Relaxed point defects in ZnGaPS (R3m)

Each is one defect in a periodic cell, named by the atoms that it adds and removes. Nearby atoms may have rearranged, and its site needn't be the most stable one. Unless it was free, the lattice is the bulk crystal's, which may come from another functional.

Zn in place of one S atom (Ga12P12S11Zn13, charge +4), relaxed in r2SCAN+rVV10:
48
Lattice="-7.6424 2.2062 -6.2576 -1.9106 -7.7216 -6.2576 -9.553 1.1031 6.2576" pbc="T T T"
P -9.544 -5.513 -10.131
Ga -9.666 -3.251 -9.327
S -3.863 -6.595 -7.113
S -13.346 -3.272 -7.092
S -7.635 -0.057 -7.111
S -9.535 -3.32 -7.048
S -5.707 -3.303 -7.046
Zn -11.451 -4.406 -6.28
Zn -9.589 -1.129 -6.259
Zn -7.61 -4.392 -6.246
Zn -3.814 -4.411 -6.222
Zn -13.345 -1.084 -6.238
Zn -5.717 -1.114 -6.222
Zn -14.826 -4.658 -6.116
Zn -8.11 1.93 -6.13
Zn -17.204 -3.312 -4.74
P -15.294 -4.407 -3.851
P -11.486 -4.378 -3.93
P -7.612 -4.395 -3.904
P -3.86 -4.4 -3.914
P -13.339 -1.08 -3.925
P -9.54 -1.108 -3.938
P -5.74 -1.143 -3.914
P -11.459 2.222 -3.937
P -17.2 -1.112 -3.849
Ga -9.547 -5.509 -3.595
Ga -13.271 -5.604 -3.164
Ga -5.735 -5.536 -3.17
Ga -11.437 -2.177 -3.18
Ga -7.663 -2.198 -3.174
Ga -13.335 1.116 -3.181
Ga -3.846 -2.222 -3.13
Ga -15.175 -2.138 -3.067
Ga -9.668 1.035 -3.125
Ga -5.732 0.975 -3.07
S -11.482 -2.214 -0.845
S -7.599 -2.2 -0.838
S -3.811 -2.202 -0.824
S -13.39 1.091 -0.846
S -9.546 1.106 -0.825
S -5.73 1.125 -0.789
Zn -11.473 -0.005 -0.037
Zn -7.627 0.005 -0.023
Zn -3.861 -0.021 0.001
Zn -9.537 -2.788 0.143
P -11.511 -0.027 2.294
P -7.625 -0.032 2.328
Ga -9.578 -0.967 3.096

Zn in place of one S atom (Ga12P12S11Zn13, charge -2), relaxed in r2SCAN+rVV10:
48
Lattice="-7.6424 2.2062 -6.2576 -1.9106 -7.7216 -6.2576 -9.553 1.1031 6.2576" pbc="T T T"
P -9.552 -5.496 -9.979
Ga -9.537 -3.264 -9.309
S -13.372 -3.356 -7.115
S -5.742 -3.25 -7.144
S -3.843 -6.615 -6.982
S -9.531 -3.209 -6.997
S -7.577 0.235 -6.998
Zn -7.607 -4.412 -6.352
Zn -11.485 -4.385 -6.289
Zn -3.883 -4.375 -6.251
Zn -9.469 -0.963 -6.213
Zn -5.753 -1.043 -6.238
Zn -15.31 -4.617 -6.133
P -7.594 -4.399 -4.063
P -11.475 -4.397 -3.992
P -13.374 -1.086 -3.963
P -3.807 -4.406 -3.9
P -9.536 -1.092 -3.882
P -5.734 -1.092 -3.89
P -17.212 -1.049 -3.851
P -11.453 2.197 -3.876
P -15.205 -4.465 -3.819
Ga -5.75 -5.501 -3.178
Ga -9.513 -5.423 -3.224
Ga -7.633 -2.258 -3.16
Ga -15.281 -2.208 -3.234
Ga -11.477 -2.214 -3.199
Ga -3.812 -2.194 -3.157
Ga -13.395 1.115 -3.159
Ga -13.299 -5.506 -3.067
Ga -9.557 1.094 -3.088
Ga -5.69 1.105 -3.114
Zn -9.304 -5.689 -0.969
S -7.78 -2.413 -0.846
S -11.545 -2.168 -0.847
S -3.831 -2.217 -0.815
S -13.304 0.967 -0.816
S -5.75 1.038 -0.782
S -9.54 1.08 -0.763
Zn -5.79 -3.364 -0.04
Zn -7.68 -0.221 -0.018
Zn -11.428 -0.036 0.078
Zn -3.832 -0.022 0.051
Zn -10.158 -3.743 0.162
Zn -11.302 -6.08 0.296
P -7.624 0.023 2.282
P -11.436 0.008 2.408
Ga -9.488 -1.048 3.172

Zn in place of one S atom (Ga12P12S11Zn13, charge -4), loosely relaxed in r2SCAN+rVV10:
48
Lattice="-7.6424 2.2062 -6.2576 -1.9106 -7.7216 -6.2576 -9.553 1.1031 6.2576" pbc="T T T"
P -9.611 -5.55 -10.248
Ga -9.493 -3.325 -9.491
S -9.53 -3.357 -7.104
S -13.22 -3.29 -7.099
S -5.745 -3.319 -7.103
S -3.942 -6.629 -7.009
S -7.706 -0.104 -7.01
Zn -15.292 -4.342 -6.599
Zn -3.817 -4.415 -6.248
Zn -9.594 -1.179 -6.191
Zn -13.401 -1.118 -6.238
Zn -5.726 -1.107 -6.246
Zn -11.432 -4.436 -6.094
Zn -7.633 -4.408 -6.11
Zn -17.212 -3.317 -5.702
P -15.209 -4.427 -4.01
P -17.175 -1.031 -4.009
P -3.795 -4.401 -3.918
P -13.361 -1.096 -3.912
P -9.566 -1.129 -3.858
P -5.71 -1.086 -3.916
P -11.495 2.21 -3.864
P -11.288 -4.537 -3.777
P -7.785 -4.496 -3.786
Ga -5.761 -5.452 -3.201
Ga -11.483 -2.306 -3.181
Ga -7.602 -2.265 -3.203
Ga -15.299 -2.212 -3.241
Ga -3.797 -2.191 -3.167
Ga -13.468 1.136 -3.18
Ga -5.712 1.166 -3.236
Ga -13.328 -5.445 -3.129
Ga -9.567 1.098 -3.09
Ga -9.567 -5.523 -1.867
S -5.761 1.147 -0.851
S -11.509 -2.161 -0.824
S -3.819 -2.21 -0.806
S -7.554 -2.085 -0.843
S -13.357 1.042 -0.822
S -9.593 1.077 -0.733
Zn -9.501 -3.348 -0.339
Zn -11.5 -0.02 0.086
Zn -3.913 -0.002 0.06
Zn -7.641 0.032 0.162
P -11.441 0.013 2.41
P -7.66 0.21 2.478
Ga -9.47 -1.098 3.128
Zn -9.54 1.106 5.949

Zn in place of one S atom (Ga12P12S11Zn13, charge -3, atomic moments summing to 0.5 μB), loosely relaxed in r2SCAN+rVV10:
48
Lattice="-7.6424 2.2062 -6.2576 -1.9106 -7.7216 -6.2576 -9.553 1.1031 6.2576" pbc="T T T"
Zn -9.484 -5.467 -12.286
P -9.584 -5.535 -9.981
Ga -9.507 -3.288 -9.377
S -13.374 -3.324 -7.082
S -5.681 -3.283 -7.11
S -9.548 -3.315 -7.026
S -3.849 -6.648 -6.948
S -7.676 -0.006 -6.944
Zn -15.406 -4.505 -6.254
Zn -7.573 -4.377 -6.284
Zn -11.515 -4.39 -6.203
Zn -3.807 -4.433 -6.212
Zn -13.432 -1.14 -6.243
Zn -9.56 -1.126 -6.186
Zn -5.739 -1.087 -6.213
P -7.588 -4.384 -3.998
P -15.214 -4.441 -3.867
P -11.435 -4.437 -3.909
P -3.793 -4.408 -3.871
P -13.344 -1.094 -3.914
P -5.716 -1.083 -3.87
P -17.183 -1.032 -3.858
P -9.558 -1.102 -3.847
P -11.474 2.199 -3.843
Ga -15.269 -2.202 -3.209
Ga -5.737 -5.49 -3.148
Ga -11.467 -2.25 -3.127
Ga -7.624 -2.227 -3.144
Ga -3.804 -2.196 -3.118
Ga -13.417 1.11 -3.125
Ga -5.688 1.133 -3.12
Ga -13.33 -5.488 -3.042
Ga -9.448 -5.464 -3.015
Ga -9.578 1.092 -3.034
Zn -9.584 -5.514 -0.755
S -7.649 -2.194 -0.82
S -3.836 -2.216 -0.77
S -11.539 -2.131 -0.792
S -13.349 1.008 -0.791
S -5.734 1.106 -0.767
S -9.584 1.084 -0.7
Zn -9.693 -3.342 0.016
Zn -7.65 -0.051 0.059
Zn -11.491 -0.014 0.124
Zn -3.845 -0.004 0.08
P -7.648 0.028 2.352
P -11.433 0.01 2.453
Ga -9.502 -1.085 3.224

Zn in place of one P atom (Ga12P11S12Zn13, charge +1), relaxed in r2SCAN+rVV10:
48
Lattice="-7.6424 2.2062 -6.2576 -1.9106 -7.7216 -6.2576 -9.553 1.1031 6.2576" pbc="T T T"
Zn -9.486 -5.473 -10.041
Ga -9.715 -3.221 -9.447
S -9.559 -3.298 -7.063
S -5.755 -3.315 -7.053
S -3.829 -6.579 -6.995
S -13.371 -3.293 -7.02
S -7.613 -0.022 -6.995
Zn -15.246 -4.435 -6.171
Zn -11.447 -4.358 -6.182
Zn -7.668 -4.427 -6.223
Zn -3.837 -4.345 -6.189
Zn -13.361 -1.097 -6.183
Zn -9.561 -1.121 -6.19
Zn -5.679 -1.143 -6.184
P -15.323 -4.431 -3.854
P -7.67 -4.427 -3.879
P -3.905 -4.302 -3.873
P -5.682 -1.226 -3.87
P -17.228 -1.116 -3.852
P -13.38 -1.108 -3.854
P -9.518 -1.122 -3.854
P -11.464 -4.382 -3.847
P -11.46 2.25 -3.848
Ga -5.745 0.919 -3.176
Ga -13.393 -5.482 -3.122
Ga -9.563 -5.519 -3.129
Ga -5.748 -5.462 -3.093
Ga -15.318 -2.223 -3.121
Ga -11.477 -2.194 -3.08
Ga -7.608 -2.245 -3.094
Ga -3.776 -2.177 -3.064
Ga -13.373 1.086 -3.088
Ga -9.744 0.991 -2.998
S -7.629 -2.218 -0.765
S -13.345 1.099 -0.759
S -5.719 1.085 -0.797
S -9.52 -5.501 -0.747
S -11.452 -2.177 -0.75
S -3.799 -2.195 -0.74
S -9.501 1.13 -0.735
Zn -9.552 -3.272 0.089
Zn -11.451 0.014 0.105
Zn -7.583 -0.024 0.075
Zn -3.834 -0.003 0.076
P -11.432 0.024 2.434
P -7.618 -0.01 2.41
Ga -9.536 -1.125 3.136
Zn -9.541 1.111 5.904

Zn in place of one P atom (Ga12P11S12Zn13, charge -1), loosely relaxed in r2SCAN+rVV10:
48
Lattice="-7.6424 2.2062 -6.2576 -1.9106 -7.7216 -6.2576 -9.553 1.1031 6.2576" pbc="T T T"
Zn -9.524 -5.501 -10.252
Ga -9.761 -3.323 -9.465
S -5.747 -3.312 -7.084
S -3.799 -6.601 -7.044
S -13.384 -3.305 -7.044
S -9.566 -3.264 -7.048
S -7.617 0.014 -7.045
Zn -7.663 -4.431 -6.275
Zn -15.293 -4.421 -6.195
Zn -3.849 -4.406 -6.212
Zn -11.451 -4.339 -6.167
Zn -13.385 -1.113 -6.186
Zn -5.736 -1.123 -6.211
Zn -9.522 -1.074 -6.14
P -15.359 -4.452 -3.871
P -7.665 -4.425 -3.943
P -3.919 -4.323 -3.886
P -5.707 -1.229 -3.885
P -17.27 -1.145 -3.874
P -13.393 -1.108 -3.855
P -11.486 -4.355 -3.846
P -9.526 -0.996 -3.796
P -11.357 2.179 -3.791
Ga -9.566 -5.52 -3.215
Ga -15.337 -2.232 -3.158
Ga -5.844 0.931 -3.201
Ga -13.414 -5.477 -3.116
Ga -5.77 -5.513 -3.147
Ga -11.443 -2.152 -3.101
Ga -7.663 -2.24 -3.144
Ga -13.323 1.104 -3.104
Ga -3.809 -2.196 -3.05
Ga -9.373 1.207 -2.787
S -9.456 -5.464 -0.901
S -11.474 -2.189 -0.757
S -7.643 -2.219 -0.785
S -13.363 1.088 -0.761
S -5.694 1.057 -0.786
S -3.82 -2.207 -0.724
S -9.58 1.092 -0.511
Zn -11.315 -6.53 -0.051
Zn -9.565 -3.318 0.06
Zn -7.578 -0.029 0.087
Zn -3.774 0.006 0.125
Zn -11.53 -0.034 0.167
P -7.609 -0.041 2.408
P -11.462 0.003 2.474
Ga -9.541 -1.155 3.141

Zn in place of one P atom (Ga12P11S12Zn13, charge -3), loosely relaxed in r2SCAN+rVV10:
48
Lattice="-7.6424 2.2062 -6.2576 -1.9106 -7.7216 -6.2576 -9.553 1.1031 6.2576" pbc="T T T"
Zn -9.663 -5.579 -10.249
Ga -9.446 -3.495 -9.385
S -3.854 -6.618 -7.108
S -7.656 -0.036 -7.11
S -13.356 -3.308 -7.033
S -5.708 -3.3 -7.039
S -9.533 -3.268 -6.948
Zn -19.082 -4.407 -6.238
Zn -15.302 -4.395 -6.199
Zn -11.434 -4.408 -6.19
Zn -7.635 -4.408 -6.187
Zn -13.365 -1.099 -6.186
Zn -3.828 -4.471 -6.141
Zn -9.551 -1.076 -6.131
Zn -5.781 -1.09 -6.143
P -11.458 -4.451 -3.86
P -15.254 -4.393 -3.886
P -7.556 -4.358 -3.866
P -17.166 -1.083 -3.887
P -13.352 -1.089 -3.851
P -3.73 -4.453 -3.816
P -9.61 -1.119 -3.802
P -5.729 -0.999 -3.819
P -11.508 2.167 -3.801
Ga -13.399 -5.529 -3.16
Ga -9.475 -5.467 -3.177
Ga -15.263 -2.191 -3.151
Ga -5.664 -5.533 -3.148
Ga -11.469 -2.258 -3.116
Ga -3.923 -2.258 -3.148
Ga -7.628 -2.134 -3.139
Ga -13.424 1.128 -3.115
Ga -5.839 1.293 -3.123
Ga -9.528 1.12 -3.048
S -9.512 -5.496 -0.871
S -11.478 -2.23 -0.765
S -7.636 -2.186 -0.765
S -3.825 -2.21 -0.763
S -13.403 1.104 -0.765
S -9.606 1.076 -0.661
S -5.681 1.098 -0.689
Zn -9.551 -3.337 0.059
Zn -11.512 -0.024 0.097
Zn -7.623 0.031 0.072
Zn -3.792 -0.015 0.128
P -11.531 -0.036 2.413
P -7.675 0.027 2.401
Ga -9.581 -1.114 3.096

Zn in place of one P atom (Ga12P11S12Zn13, charge +2, atomic moments summing to 0.6 μB), relaxed in r2SCAN+rVV10:
48
Lattice="-7.6424 2.2062 -6.2576 -1.9106 -7.7216 -6.2576 -9.553 1.1031 6.2576" pbc="T T T"
Zn -9.489 -5.479 -10.054
Ga -9.621 -3.106 -9.331
S -3.843 -6.587 -7.007
S -13.388 -3.301 -7.019
S -9.554 -3.318 -7.03
S -5.733 -3.315 -7.027
S -7.627 -0.034 -7.007
Zn -15.273 -4.436 -6.197
Zn -11.483 -4.372 -6.185
Zn -7.638 -4.413 -6.199
Zn -3.811 -4.365 -6.187
Zn -13.379 -1.11 -6.183
Zn -9.578 -1.103 -6.197
Zn -5.684 -1.128 -6.193
P -15.296 -4.385 -3.868
P -11.462 -4.392 -3.855
P -7.652 -4.417 -3.868
P -3.876 -4.359 -3.867
P -5.717 -1.178 -3.872
P -17.18 -1.123 -3.869
P -13.365 -1.1 -3.855
P -9.521 -1.13 -3.868
P -11.475 2.249 -3.871
Ga -13.384 -5.502 -3.128
Ga -9.556 -5.516 -3.138
Ga -5.748 -5.481 -3.079
Ga -15.273 -2.196 -3.085
Ga -11.478 -2.205 -3.085
Ga -7.622 -2.237 -3.078
Ga -3.802 -2.192 -3.086
Ga -5.588 0.94 -3.074
Ga -13.384 1.088 -3.091
Ga -9.801 0.964 -3.001
S -9.537 -5.502 -0.756
S -11.456 -2.182 -0.758
S -7.637 -2.215 -0.759
S -3.823 -2.212 -0.759
S -13.356 1.101 -0.764
S -5.737 1.101 -0.773
S -9.524 1.128 -0.749
Zn -9.563 -3.278 0.061
Zn -11.466 0.007 0.093
Zn -7.625 -0.029 0.07
Zn -3.83 -0.029 0.058
P -11.451 0.009 2.419
P -7.626 -0.006 2.4
Ga -9.547 -1.115 3.13
Zn -9.556 1.101 5.846

Zn in place of one P atom (Ga12P11S12Zn13, charge -2, atomic moments summing to 0.6 μB), loosely relaxed in r2SCAN+rVV10:
48
Lattice="-7.6424 2.2062 -6.2576 -1.9106 -7.7216 -6.2576 -9.553 1.1031 6.2576" pbc="T T T"
Zn -9.561 -5.521 -10.22
Ga -9.628 -3.369 -9.439
S -3.813 -6.605 -7.066
S -5.741 -3.309 -7.068
S -7.636 -0.003 -7.069
S -13.369 -3.309 -7.033
S -9.554 -3.26 -7.012
Zn -19.007 -4.362 -6.252
Zn -15.295 -4.419 -6.194
Zn -11.438 -4.382 -6.183
Zn -7.662 -4.424 -6.242
Zn -3.852 -4.43 -6.176
Zn -13.379 -1.108 -6.186
Zn -5.77 -1.118 -6.176
Zn -9.535 -1.075 -6.136
P -15.295 -4.435 -3.875
P -11.465 -4.401 -3.856
P -7.617 -4.396 -3.911
P -3.847 -4.375 -3.851
P -17.225 -1.094 -3.878
P -13.384 -1.106 -3.854
P -5.713 -1.143 -3.851
P -9.576 -1.056 -3.803
P -11.435 2.168 -3.8
Ga -9.519 -5.492 -3.188
Ga -15.317 -2.219 -3.162
Ga -5.82 1.067 -3.179
Ga -13.39 -5.498 -3.131
Ga -5.729 -5.528 -3.139
Ga -11.459 -2.204 -3.111
Ga -7.655 -2.194 -3.143
Ga -3.846 -2.22 -3.087
Ga -13.372 1.11 -3.112
Ga -9.435 1.172 -2.928
S -9.478 -5.479 -0.877
S -11.485 -2.211 -0.76
S -7.64 -2.202 -0.778
S -13.394 1.085 -0.762
S -5.685 1.074 -0.752
S -3.824 -2.206 -0.74
S -9.594 1.079 -0.594
Zn -9.561 -3.323 0.06
Zn -11.52 -0.028 0.13
Zn -7.601 0.003 0.075
Zn -3.777 0.005 0.124
P -11.488 -0.011 2.444
P -7.634 -0.001 2.402
Ga -9.547 -1.12 3.125

Zn in place of one Ga atom (Ga11P12S12Zn13, charge -1), relaxed in r2SCAN+rVV10:
48
Lattice="-7.6424 2.2062 -6.2576 -1.9106 -7.7216 -6.2576 -9.553 1.1031 6.2576" pbc="T T T"
Zn -9.537 -5.516 -12.479
P -9.562 -5.522 -10.142
Ga -9.546 -3.315 -9.396
S -3.819 -6.627 -7.064
S -13.374 -3.311 -7.076
S -9.555 -3.32 -7.057
S -5.721 -3.313 -7.067
S -7.642 -0.007 -7.061
Zn -15.302 -4.4 -6.221
Zn -11.482 -4.418 -6.197
Zn -7.636 -4.418 -6.203
Zn -3.811 -4.423 -6.227
Zn -13.381 -1.112 -6.233
Zn -9.554 -1.113 -6.219
Zn -5.725 -1.106 -6.228
P -15.283 -4.411 -3.885
P -11.445 -4.427 -3.885
P -7.645 -4.417 -3.894
P -3.807 -4.412 -3.892
P -17.195 -1.104 -3.877
P -13.363 -1.098 -3.9
P -9.551 -1.112 -3.888
P -5.722 -1.092 -3.893
P -11.469 2.207 -3.889
Ga -13.353 -5.493 -3.163
Ga -5.741 -5.495 -3.171
Ga -15.27 -2.2 -3.156
Ga -11.468 -2.237 -3.169
Ga -7.623 -2.229 -3.17
Ga -3.811 -2.201 -3.156
Ga -13.402 1.111 -3.167
Zn -9.542 -5.514 -3.121
Ga -9.563 1.094 -3.145
Ga -5.729 1.112 -3.141
S -9.556 -5.52 -0.763
S -11.456 -2.212 -0.808
S -7.645 -2.216 -0.816
S -3.816 -2.209 -0.81
S -13.369 1.105 -0.807
S -9.555 1.097 -0.805
S -5.733 1.096 -0.803
Zn -9.557 -3.339 0.047
Zn -11.47 -0.009 0.036
Zn -3.823 -0.003 0.038
Zn -7.649 -0.026 0.056
P -11.457 0.005 2.37
P -7.645 0.016 2.369
Ga -9.526 -1.095 3.097

Ga in place of one S atom (Ga13P12S11Zn12, charge +1), relaxed in r2SCAN+rVV10:
48
Lattice="-7.6424 2.2062 -6.2576 -1.9106 -7.7216 -6.2576 -9.553 1.1031 6.2576" pbc="T T T"
P -9.521 -5.477 -10.058
Ga -9.537 -3.264 -9.327
S -3.901 -6.546 -7.073
S -5.768 -3.318 -7.065
S -13.312 -3.35 -7.014
S -9.532 -3.281 -6.985
S -7.621 0.086 -6.992
Zn -15.237 -4.549 -6.396
Zn -7.641 -4.437 -6.209
Zn -3.86 -4.358 -6.177
Zn -13.374 -1.126 -6.22
Zn -9.552 -1.079 -6.17
Zn -5.743 -1.131 -6.191
Zn -11.39 -4.42 -6.121
Zn -8.02 2.141 -6.043
P -15.306 -4.387 -3.992
P -7.573 -4.428 -3.861
P -3.795 -4.404 -3.855
P -13.345 -1.168 -3.9
P -5.735 -1.126 -3.863
P -11.443 2.193 -3.862
P -9.533 -1.085 -3.843
P -17.208 -1.029 -3.78
P -11.354 -4.458 -3.739
Ga -9.39 -5.688 -3.245
Ga -13.37 -5.488 -3.181
Ga -15.293 -2.196 -3.161
Ga -5.692 1.081 -3.152
Ga -5.668 -5.539 -3.101
Ga -11.425 -2.208 -3.096
Ga -7.649 -2.22 -3.101
Ga -3.815 -2.2 -3.111
Ga -13.323 1.023 -3.145
Ga -9.538 1.112 -3.083
S -7.695 -2.294 -0.773
S -3.814 -2.205 -0.773
S -11.571 -2.08 -0.774
S -13.368 1.003 -0.814
S -5.736 1.088 -0.8
Ga -9.523 -5.295 -0.681
S -9.516 1.123 -0.745
Zn -7.635 -0.076 -0.01
Zn -3.859 -0.008 0.065
Zn -11.438 0.061 0.084
Zn -9.792 -3.129 0.181
P -7.599 -0.122 2.325
P -11.462 0.019 2.403
Ga -9.553 -1.044 3.184

Ga in place of one S atom (Ga13P12S11Zn12, charge -1), loosely relaxed in r2SCAN+rVV10:
48
Lattice="-7.6424 2.2062 -6.2576 -1.9106 -7.7216 -6.2576 -9.553 1.1031 6.2576" pbc="T T T"
Zn -9.539 -5.544 -12.23
P -9.573 -5.531 -9.95
Ga -9.517 -3.278 -9.364
S -5.735 -3.32 -7.12
S -3.793 -6.641 -6.992
S -13.431 -3.351 -7.049
S -9.57 -3.284 -7.017
S -7.653 0.012 -6.992
Zn -15.396 -4.637 -6.281
Zn -7.634 -4.407 -6.289
Zn -11.503 -4.384 -6.168
Zn -3.855 -4.425 -6.202
Zn -9.557 -1.091 -6.173
Zn -5.76 -1.143 -6.206
P -7.528 -4.352 -3.985
P -15.244 -4.43 -3.907
P -3.789 -4.408 -3.867
P -13.36 -1.106 -3.937
P -5.711 -1.084 -3.871
P -17.188 -1.048 -3.891
P -11.392 -4.424 -3.843
P -9.548 -1.091 -3.84
P -11.449 2.2 -3.848
Ga -15.273 -2.201 -3.212
Ga -13.381 1.089 -3.158
Ga -13.322 -5.494 -3.09
Ga -5.7 -5.51 -3.125
Ga -9.338 -5.413 -3.057
Ga -11.469 -2.214 -3.139
Ga -7.618 -2.191 -3.124
Ga -3.81 -2.201 -3.119
Ga -5.685 1.114 -3.103
Ga -9.577 1.09 -3.02
S -7.696 -2.212 -0.791
S -3.836 -2.226 -0.778
S -11.587 -2.102 -0.801
S -13.365 0.953 -0.816
S -5.7 1.077 -0.758
Ga -9.609 -5.498 -0.701
S -9.57 1.103 -0.698
Zn -5.786 -3.34 0.001
Zn -9.785 -3.247 0
Zn -11.466 0.018 0.119
Zn -7.635 -0.028 0.072
Zn -3.796 -0.022 0.076
P -11.449 0.012 2.433
P -7.612 0.058 2.397
Ga -9.509 -1.059 3.171

Ga in place of one S atom (Ga13P12S11Zn12, charge -3), relaxed in r2SCAN+rVV10:
48
Lattice="-7.6424 2.2062 -6.2576 -1.9106 -7.7216 -6.2576 -9.553 1.1031 6.2576" pbc="T T T"
Zn -9.554 -5.518 -12.447
P -9.607 -5.547 -10.09
Ga -9.517 -3.319 -9.419
S -13.282 -3.291 -7.074
S -9.534 -3.349 -7.058
S -5.673 -3.272 -7.07
S -3.91 -6.646 -6.966
S -7.71 -0.062 -6.963
Zn -11.464 -4.425 -6.206
Zn -7.571 -4.374 -6.248
Zn -3.783 -4.431 -6.215
Zn -15.294 -4.325 -6.234
Zn -9.581 -1.17 -6.174
Zn -13.392 -1.119 -6.204
Zn -5.726 -1.059 -6.212
P -15.228 -4.432 -3.859
P -11.463 -4.431 -3.904
P -7.639 -4.412 -3.947
P -3.804 -4.408 -3.879
P -13.357 -1.092 -3.872
P -5.721 -1.091 -3.876
P -17.184 -1.045 -3.855
P -9.567 -1.124 -3.839
P -11.486 2.205 -3.843
Ga -15.284 -2.206 -3.172
Ga -5.721 1.14 -3.16
Ga -13.354 -5.498 -3.051
Ga -5.745 -5.486 -3.143
Ga -11.474 -2.255 -3.091
Ga -7.624 -2.236 -3.142
Ga -3.811 -2.201 -3.119
Ga -13.421 1.123 -3.097
Ga -9.576 1.089 -3.067
Ga -9.538 -5.506 -2.964
S -11.457 -2.187 -0.758
S -3.818 -2.214 -0.768
S -7.579 -2.142 -0.814
S -13.359 1.105 -0.764
S -5.752 1.133 -0.798
Ga -9.591 -5.53 -0.658
S -9.598 1.073 -0.729
Zn -9.482 -3.354 0.032
Zn -11.53 -0.031 0.089
Zn -7.649 -0.004 0.054
Zn -3.888 -0.003 0.079
P -11.452 0.005 2.433
P -7.661 0.011 2.355
Ga -9.527 -1.095 3.209

Ga in place of one S atom (Ga13P12S11Zn12, charge +2, atomic moments summing to 0.5 μB), relaxed in r2SCAN+rVV10:
48
Lattice="-7.6424 2.2062 -6.2576 -1.9106 -7.7216 -6.2576 -9.553 1.1031 6.2576" pbc="T T T"
P -9.512 -5.49 -10.098
Ga -9.566 -3.273 -9.373
S -3.842 -6.589 -7.048
S -13.37 -3.313 -7.031
S -9.545 -3.315 -7.032
S -5.759 -3.319 -7.038
S -7.631 -0.025 -7.049
Zn -15.068 -4.629 -6.159
Zn -11.446 -4.41 -6.203
Zn -7.651 -4.428 -6.207
Zn -3.849 -4.387 -6.185
Zn -13.364 -1.103 -6.202
Zn -9.572 -1.129 -6.202
Zn -5.725 -1.133 -6.185
Zn -8.024 1.991 -6.075
P -15.283 -4.409 -3.855
P -3.827 -4.405 -3.865
P -17.191 -1.102 -3.854
P -13.375 -1.106 -3.883
P -9.545 -1.087 -3.875
P -5.727 -1.113 -3.865
P -11.445 2.206 -3.874
P -11.474 -4.381 -3.84
P -7.614 -4.393 -3.835
Ga -9.544 -5.512 -3.382
Ga -13.36 -5.536 -3.13
Ga -5.709 -5.535 -3.118
Ga -15.267 -2.197 -3.116
Ga -11.455 -2.162 -3.127
Ga -7.648 -2.173 -3.114
Ga -3.821 -2.208 -3.112
Ga -13.329 1.085 -3.127
Ga -9.548 1.105 -3.112
Ga -5.708 1.074 -3.12
S -7.64 -2.2 -0.769
S -3.814 -2.211 -0.78
S -11.531 -2.148 -0.797
S -13.354 1.015 -0.796
S -9.519 1.121 -0.772
S -5.725 1.099 -0.778
Ga -9.47 -5.464 -0.458
Zn -9.632 -3.009 0.101
Zn -11.424 0.021 0.057
Zn -7.626 0.014 0.059
Zn -3.848 -0.017 0.056
P -11.467 0 2.38
P -7.618 -0.026 2.42
Ga -9.565 -1.078 3.126

Ga in place of one S atom (Ga13P12S11Zn12, charge -2, atomic moments summing to 0.6 μB), loosely relaxed in r2SCAN+rVV10:
48
Lattice="-7.6424 2.2062 -6.2576 -1.9106 -7.7216 -6.2576 -9.553 1.1031 6.2576" pbc="T T T"
Zn -9.529 -5.522 -12.32
P -9.582 -5.531 -10.01
Ga -9.524 -3.288 -9.381
S -13.375 -3.325 -7.067
S -5.699 -3.297 -7.099
S -3.831 -6.647 -6.973
S -9.549 -3.313 -7.029
S -7.669 -0.013 -6.976
Zn -7.593 -4.391 -6.269
Zn -15.34 -4.516 -6.23
Zn -11.495 -4.397 -6.203
Zn -3.814 -4.427 -6.213
Zn -13.427 -1.128 -6.241
Zn -9.565 -1.12 -6.184
Zn -5.734 -1.103 -6.212
P -7.598 -4.385 -3.966
P -15.227 -4.439 -3.861
P -11.431 -4.424 -3.893
P -3.804 -4.405 -3.875
P -13.36 -1.095 -3.914
P -5.719 -1.09 -3.874
P -17.189 -1.042 -3.858
P -9.561 -1.104 -3.847
P -11.471 2.201 -3.845
Ga -15.277 -2.204 -3.198
Ga -13.326 -5.495 -3.063
Ga -5.734 -5.494 -3.139
Ga -11.476 -2.233 -3.126
Ga -7.627 -2.216 -3.135
Ga -3.811 -2.199 -3.116
Ga -13.408 1.106 -3.128
Ga -5.699 1.121 -3.125
Ga -9.453 -5.46 -3.017
Ga -9.575 1.092 -3.049
S -7.663 -2.19 -0.806
S -3.836 -2.218 -0.77
S -11.526 -2.139 -0.787
S -13.348 1.02 -0.787
S -5.723 1.1 -0.774
Ga -9.561 -5.513 -0.683
S -9.579 1.091 -0.721
Zn -9.673 -3.298 0.03
Zn -11.483 -0.009 0.113
Zn -7.642 -0.029 0.054
Zn -3.832 -0.007 0.076
P -11.448 0.009 2.44
P -7.639 0.034 2.362
Ga -9.512 -1.074 3.191

Ga in place of one P atom (Ga13P11S12Zn12, charge -2), loosely relaxed in r2SCAN+rVV10:
48
Lattice="-7.6424 2.2062 -6.2576 -1.9106 -7.7216 -6.2576 -9.553 1.1031 6.2576" pbc="T T T"
Ga -9.574 -5.526 -10.235
Ga -9.506 -3.366 -9.41
S -3.847 -6.616 -7.128
S -13.362 -3.314 -7.073
S -5.716 -3.3 -7.081
S -7.656 -0.028 -7.127
S -9.544 -3.266 -7.015
Zn -15.299 -4.408 -6.238
Zn -11.442 -4.417 -6.234
Zn -7.641 -4.403 -6.245
Zn -3.829 -4.449 -6.201
Zn -13.371 -1.111 -6.228
Zn -9.551 -1.083 -6.171
Zn -5.772 -1.097 -6.199
P -15.251 -4.41 -3.918
P -11.451 -4.436 -3.903
P -7.586 -4.382 -3.915
P -3.781 -4.415 -3.873
P -17.18 -1.073 -3.918
P -13.37 -1.1 -3.895
P -5.716 -1.065 -3.872
P -11.495 2.174 -3.855
P -9.592 -1.111 -3.846
Ga -13.375 -5.521 -3.189
Ga -9.494 -5.482 -3.194
Ga -5.69 -5.531 -3.175
Ga -15.286 -2.203 -3.183
Ga -11.471 -2.24 -3.16
Ga -7.632 -2.168 -3.172
Ga -3.869 -2.231 -3.158
Ga -13.411 1.114 -3.156
Ga -5.756 1.176 -3.152
Ga -9.527 1.122 -3.118
S -9.518 -5.496 -0.883
S -11.478 -2.222 -0.811
S -7.634 -2.196 -0.811
S -3.822 -2.211 -0.796
S -13.397 1.093 -0.806
S -5.686 1.097 -0.758
S -9.586 1.083 -0.737
Zn -9.555 -3.323 0.019
Zn -11.488 -0.017 0.046
Zn -7.627 0.019 0.019
Zn -3.803 -0.01 0.075
P -11.501 -0.021 2.367
P -7.658 0.023 2.352
Ga -9.559 -1.1 3.07
Zn -9.548 1.102 6.234
